Relaxed structures from a DFT study of TiI3 adsorbed on Al-terminated Al3Ti(110)

They can include metastable forms and reference structures, such as a clean host or a free molecule. Learned potentials proposed many of the starting structures, and made any amorphous part.

A slab (Al66I3Ti19, net moment 0.6 μB), relaxed in rev-vdW-DF2 with the first 48 atoms held:
88
Lattice="10.842 0 0 -2.7105 12.9145 0 0 0 25" pbc="T T F"
Al 1.355 2.152 6
Al 4.066 2.152 6
Al 6.776 2.152 6
Al 9.487 2.152 6
Al -1.355 6.457 6
Al 1.355 6.457 6
Al 4.066 6.457 6
Al 6.776 6.457 6
Al -1.355 10.762 6
Al 1.355 10.762 6
Al 4.066 10.762 6
Al 6.776 10.762 6
Al 0 0 7.355
Ti 2.711 0 7.355
Al 5.421 0 7.355
Ti 8.132 0 7.355
Ti 0 4.305 7.355
Al 2.71 4.305 7.355
Ti 5.421 4.305 7.355
Al 8.132 4.305 7.355
Al 0 8.61 7.355
Ti 2.711 8.61 7.355
Al 5.421 8.61 7.355
Ti 8.131 8.61 7.355
Al 1.355 2.152 8.71
Al 4.066 2.152 8.71
Al 6.776 2.152 8.71
Al 9.487 2.152 8.71
Al -1.355 6.457 8.71
Al 1.355 6.457 8.71
Al 4.066 6.457 8.71
Al 6.776 6.457 8.71
Al -1.355 10.762 8.71
Al 1.355 10.762 8.71
Al 4.066 10.762 8.71
Al 6.776 10.762 8.71
Ti 0 0 10.066
Al 2.711 0 10.066
Ti 5.421 0 10.066
Al 8.132 0 10.066
Al 0 4.305 10.066
Ti 2.71 4.305 10.066
Al 5.421 4.305 10.066
Ti 8.132 4.305 10.066
Ti 0 8.61 10.066
Al 2.711 8.61 10.066
Ti 5.421 8.61 10.066
Al 8.131 8.61 10.066
Al 4.066 2.15 11.411
Al 6.775 2.148 11.408
Al 9.487 2.15 11.409
Al 1.355 2.152 11.411
Al 1.352 6.455 11.396
Al 4.07 6.456 11.395
Al 6.782 6.455 11.385
Al 9.48 6.455 11.387
Al -1.356 10.761 11.411
Al 1.358 10.783 11.389
Al 4.063 10.783 11.39
Al 6.777 10.761 11.412
Ti -0.004 4.318 12.775
Ti 5.423 4.31 12.776
Ti 2.71 8.623 12.796
Ti 8.132 8.596 12.77
Ti -0.003 12.902 12.775
Ti 5.425 12.901 12.775
Al -0.012 8.58 12.943
Al 5.432 8.586 12.948
Al 2.711 12.889 12.939
Al 0 0.003 12.963
Al 2.71 4.277 12.997
Al 8.13 4.271 12.959
Al 6.8 6.442 14.037
Al 9.458 6.442 14.039
Al 1.353 2.141 14.07
Al 4.07 2.132 14.07
Al 6.772 2.137 14.065
Al 9.489 2.148 14.066
Al 1.333 6.401 14.117
Al 4.085 6.402 14.117
Al -1.374 10.754 14.064
Al 1.31 10.789 14.089
Al 4.112 10.794 14.097
Al 6.795 10.756 14.067
Ti 2.706 8.556 15.434
I 2.734 11.037 16.749
I 4.777 7.343 16.77
I 0.638 7.35 16.771

A slab (Al66I3Ti19, net moment 0.6 μB), relaxed in rev-vdW-DF2 with the first 48 atoms held:
88
Lattice="10.842 0 0 -2.7105 12.9145 0 0 0 25" pbc="T T F"
Al 1.355 2.152 6
Al 4.066 2.152 6
Al 6.776 2.152 6
Al 9.487 2.152 6
Al -1.355 6.457 6
Al 1.355 6.457 6
Al 4.066 6.457 6
Al 6.776 6.457 6
Al -1.355 10.762 6
Al 1.355 10.762 6
Al 4.066 10.762 6
Al 6.776 10.762 6
Al 0 0 7.355
Ti 2.711 0 7.355
Al 5.421 0 7.355
Ti 8.132 0 7.355
Ti 0 4.305 7.355
Al 2.71 4.305 7.355
Ti 5.421 4.305 7.355
Al 8.132 4.305 7.355
Al 0 8.61 7.355
Ti 2.711 8.61 7.355
Al 5.421 8.61 7.355
Ti 8.131 8.61 7.355
Al 1.355 2.152 8.71
Al 4.066 2.152 8.71
Al 6.776 2.152 8.71
Al 9.487 2.152 8.71
Al -1.355 6.457 8.71
Al 1.355 6.457 8.71
Al 4.066 6.457 8.71
Al 6.776 6.457 8.71
Al -1.355 10.762 8.71
Al 1.355 10.762 8.71
Al 4.066 10.762 8.71
Al 6.776 10.762 8.71
Ti 0 0 10.066
Al 2.711 0 10.066
Ti 5.421 0 10.066
Al 8.132 0 10.066
Al 0 4.305 10.066
Ti 2.71 4.305 10.066
Al 5.421 4.305 10.066
Ti 8.132 4.305 10.066
Ti 0 8.61 10.066
Al 2.711 8.61 10.066
Ti 5.421 8.61 10.066
Al 8.131 8.61 10.066
Al 4.066 2.15 11.411
Al 6.775 2.148 11.408
Al 9.487 2.15 11.409
Al 1.355 2.152 11.411
Al 1.352 6.455 11.396
Al 4.07 6.456 11.395
Al 6.782 6.455 11.385
Al 9.48 6.455 11.387
Al -1.356 10.762 11.411
Al 1.358 10.784 11.388
Al 4.064 10.784 11.39
Al 6.777 10.761 11.412
Ti -0.003 4.318 12.775
Ti 5.424 4.31 12.776
Ti 2.71 8.623 12.796
Ti 8.132 8.596 12.77
Ti -0.003 12.902 12.775
Ti 5.425 12.901 12.775
Al -0.012 8.581 12.944
Al 5.432 8.585 12.948
Al 2.711 12.889 12.939
Al 0 0.003 12.963
Al 2.711 4.276 12.998
Al 8.131 4.271 12.959
Al 6.801 6.442 14.038
Al 9.459 6.442 14.039
Al 1.353 2.14 14.07
Al 4.07 2.131 14.071
Al 6.772 2.137 14.065
Al 9.49 2.148 14.066
Al 1.335 6.401 14.118
Al 4.086 6.4 14.116
Al -1.374 10.754 14.065
Al 1.31 10.79 14.09
Al 4.113 10.793 14.096
Al 6.796 10.755 14.067
Ti 2.714 8.556 15.434
I 2.729 11.037 16.749
I 0.645 7.35 16.772
I 4.784 7.343 16.769

A slab (Al66I3Ti19, net moment 0.8 μB), relaxed in rev-vdW-DF2 with the first 48 atoms held:
88
Lattice="10.842 0 0 -2.7105 12.9145 0 0 0 25" pbc="T T F"
Al 1.355 2.152 6
Al 4.066 2.152 6
Al 6.776 2.152 6
Al 9.487 2.152 6
Al -1.355 6.457 6
Al 1.355 6.457 6
Al 4.066 6.457 6
Al 6.776 6.457 6
Al -1.355 10.762 6
Al 1.355 10.762 6
Al 4.066 10.762 6
Al 6.776 10.762 6
Al 0 0 7.355
Ti 2.711 0 7.355
Al 5.421 0 7.355
Ti 8.132 0 7.355
Ti 0 4.305 7.355
Al 2.71 4.305 7.355
Ti 5.421 4.305 7.355
Al 8.132 4.305 7.355
Al 0 8.61 7.355
Ti 2.711 8.61 7.355
Al 5.421 8.61 7.355
Ti 8.131 8.61 7.355
Al 1.355 2.152 8.71
Al 4.066 2.152 8.71
Al 6.776 2.152 8.71
Al 9.487 2.152 8.71
Al -1.355 6.457 8.71
Al 1.355 6.457 8.71
Al 4.066 6.457 8.71
Al 6.776 6.457 8.71
Al -1.355 10.762 8.71
Al 1.355 10.762 8.71
Al 4.066 10.762 8.71
Al 6.776 10.762 8.71
Ti 0 0 10.066
Al 2.711 0 10.066
Ti 5.421 0 10.066
Al 8.132 0 10.066
Al 0 4.305 10.066
Ti 2.71 4.305 10.066
Al 5.421 4.305 10.066
Ti 8.132 4.305 10.066
Ti 0 8.61 10.066
Al 2.711 8.61 10.066
Ti 5.421 8.61 10.066
Al 8.131 8.61 10.066
Al 1.353 2.132 11.369
Al 4.069 2.14 11.415
Al 9.487 2.148 11.389
Al 6.787 2.153 11.386
Al 1.348 6.469 11.405
Al 4.081 6.467 11.414
Al 6.783 6.455 11.404
Al 9.486 6.457 11.389
Al -1.356 10.76 11.408
Al 1.354 10.761 11.405
Al 4.065 10.762 11.41
Al 6.774 10.759 11.414
Ti 0.027 4.322 12.781
Al 2.721 4.318 12.815
Ti 5.423 4.3 12.775
Ti 2.714 8.613 12.754
Ti 8.127 8.609 12.781
Ti 0.001 12.896 12.751
Ti 5.416 12.911 12.774
Al 8.145 4.303 12.969
Al -0.001 8.614 12.973
Al 5.416 8.615 12.978
Al 2.706 12.903 12.999
Al 8.128 12.907 12.96
Al 1.395 2.095 14.021
Al 6.787 2.135 14.022
Al 9.475 6.458 14.032
Al 4.06 2.144 14.124
Al 9.472 2.131 14.063
Al 4.051 6.433 14.076
Al 1.365 6.513 14.137
Al 6.767 6.461 14.054
Al 4.068 10.75 14.065
Al -1.36 10.766 14.064
Al 1.357 10.752 14.062
Al 6.774 10.759 14.073
Ti 2.421 4.207 15.492
I 0.214 2.72 16.617
I 4.385 2.999 16.914
I 1.614 6.431 16.969
